Relaxed point defects in CoRu (Pmma)

Each is one defect in a periodic cell, named by the atoms that it adds and removes. Nearby atoms may have rearranged, and its site needn't be the most stable one. Unless it was free, the lattice is the bulk crystal's, which may come from another functional.

One Co vacancy (Co31Ru32, net moment 2.3 μB), relaxed in r2SCAN:
63
Lattice="-8.2671 -5.3079 0 8.2671 -5.3079 0 0 5.3079 8.8433" pbc="T T T"
Co -3.1 -7.962 0.727
Co 1.033 -7.92 0.73
Co -3.095 -5.308 0.722
Co 1.033 -5.308 0.719
Co 5.162 -5.308 0.722
Co -3.1 -2.654 0.727
Co 1.033 -2.695 0.73
Ru -1.038 -6.628 1.443
Ru 3.104 -6.628 1.443
Ru -5.203 -4.015 1.426
Ru -1.038 -3.987 1.443
Ru 3.104 -3.987 1.443
Ru 7.27 -4.015 1.426
Ru -0.997 -1.293 1.426
Ru 3.064 -1.293 1.426
Ru -7.234 -3.994 2.948
Ru 1.033 -1.314 2.948
Ru -3.121 -6.635 2.964
Ru 1.033 -6.622 2.979
Ru -3.121 -3.981 2.964
Ru 1.033 -3.994 2.979
Ru 5.188 -3.981 2.964
Ru -3.079 -1.327 2.964
Co -1.051 -5.308 3.7
Co 3.118 -5.308 3.7
Co -1.03 -2.666 3.696
Co 3.096 -2.666 3.696
Co -5.171 -2.642 3.696
Co 7.237 -2.642 3.696
Co -1.031 0 3.7
Co 3.098 0 3.7
Co -3.098 -5.308 5.141
Co 1.033 -5.308 5.148
Co -3.1 -2.654 5.138
Co 5.167 -2.654 5.138
Co -3.103 0 5.141
Co 1.033 0 5.134
Co 1.033 -2.665 5.154
Co -7.234 -2.642 5.154
Ru -1.034 -3.984 5.87
Ru 3.101 -3.984 5.87
Ru -5.166 -1.324 5.87
Ru -1.034 -1.327 5.863
Ru 3.1 -1.327 5.863
Ru 7.233 -1.324 5.87
Ru -1.034 1.327 5.863
Ru 3.1 1.327 5.863
Ru -3.102 -3.98 7.399
Ru 1.033 -4.007 7.439
Ru -7.234 -1.301 7.439
Ru -3.099 -1.328 7.399
Ru 1.033 -1.326 7.399
Ru 5.165 -1.328 7.399
Ru -3.099 1.328 7.399
Ru 1.033 1.326 7.399
Co -1.025 -2.661 8.123
Co 3.092 -2.661 8.123
Co -5.155 0 8.132
Co -1.036 0 8.119
Co 3.103 0 8.119
Co 7.221 0 8.132
Co -1.025 2.661 8.123
Co 3.092 2.661 8.123

One Ru vacancy (Co32Ru31, net moment 0.3 μB), relaxed in r2SCAN:
63
Lattice="-8.2671 -5.3079 0 8.2671 -5.3079 0 0 5.3079 8.8433" pbc="T T T"
Co -3.081 -7.981 0.729
Co 1.033 -7.949 0.717
Co -7.234 -5.321 0.717
Co -3.119 -5.289 0.729
Co 1.033 -5.295 0.716
Co 5.186 -5.289 0.729
Co -3.119 -2.673 0.729
Co 1.033 -2.667 0.716
Ru -1.038 -6.631 1.443
Ru 3.105 -6.631 1.443
Ru -1.038 -3.981 1.442
Ru 3.105 -3.981 1.442
Ru -1.038 -1.331 1.443
Ru 3.105 -1.331 1.443
Ru -5.201 -3.981 1.478
Ru 7.267 -3.981 1.478
Ru 1.033 -6.669 2.981
Ru -3.1 -6.635 2.999
Ru -3.107 -3.981 2.985
Ru 1.033 -3.981 2.979
Ru 5.173 -3.981 2.985
Ru -3.1 -1.327 2.999
Ru 1.033 -1.293 2.981
Co -1.032 -5.306 3.703
Co 3.099 -5.306 3.703
Co -5.183 -2.679 3.683
Co -1.032 -2.655 3.703
Co 3.099 -2.655 3.703
Co 7.25 -2.679 3.683
Co -1.017 0.025 3.683
Co 3.084 0.025 3.683
Co -3.101 -5.313 5.149
Co 1.033 -5.306 5.144
Co -7.234 -2.657 5.103
Co 1.033 -2.655 5.144
Co -3.101 -2.648 5.149
Co 5.168 -2.648 5.149
Co -3.099 -0.006 5.149
Co 1.033 0.003 5.103
Ru -1.031 -3.981 5.868
Ru 3.098 -3.981 5.868
Ru -5.169 -1.326 5.862
Ru -1.031 -1.327 5.862
Ru 3.098 -1.327 5.862
Ru 7.236 -1.326 5.862
Ru -1.03 1.327 5.858
Ru 3.097 1.327 5.858
Ru -3.098 -3.981 7.399
Ru 1.033 -3.981 7.408
Ru -7.234 -1.33 7.396
Ru -3.1 -1.327 7.408
Ru 1.033 -1.324 7.396
Ru 5.167 -1.327 7.408
Ru -3.102 1.327 7.399
Ru 1.033 1.327 7.382
Co -1.035 -2.654 8.123
Co 3.102 -2.654 8.123
Co -5.165 0 8.123
Co -1.039 0 8.122
Co 3.105 0 8.122
Co 7.232 0 8.123
Co -1.039 2.654 8.122
Co 3.105 2.654 8.122
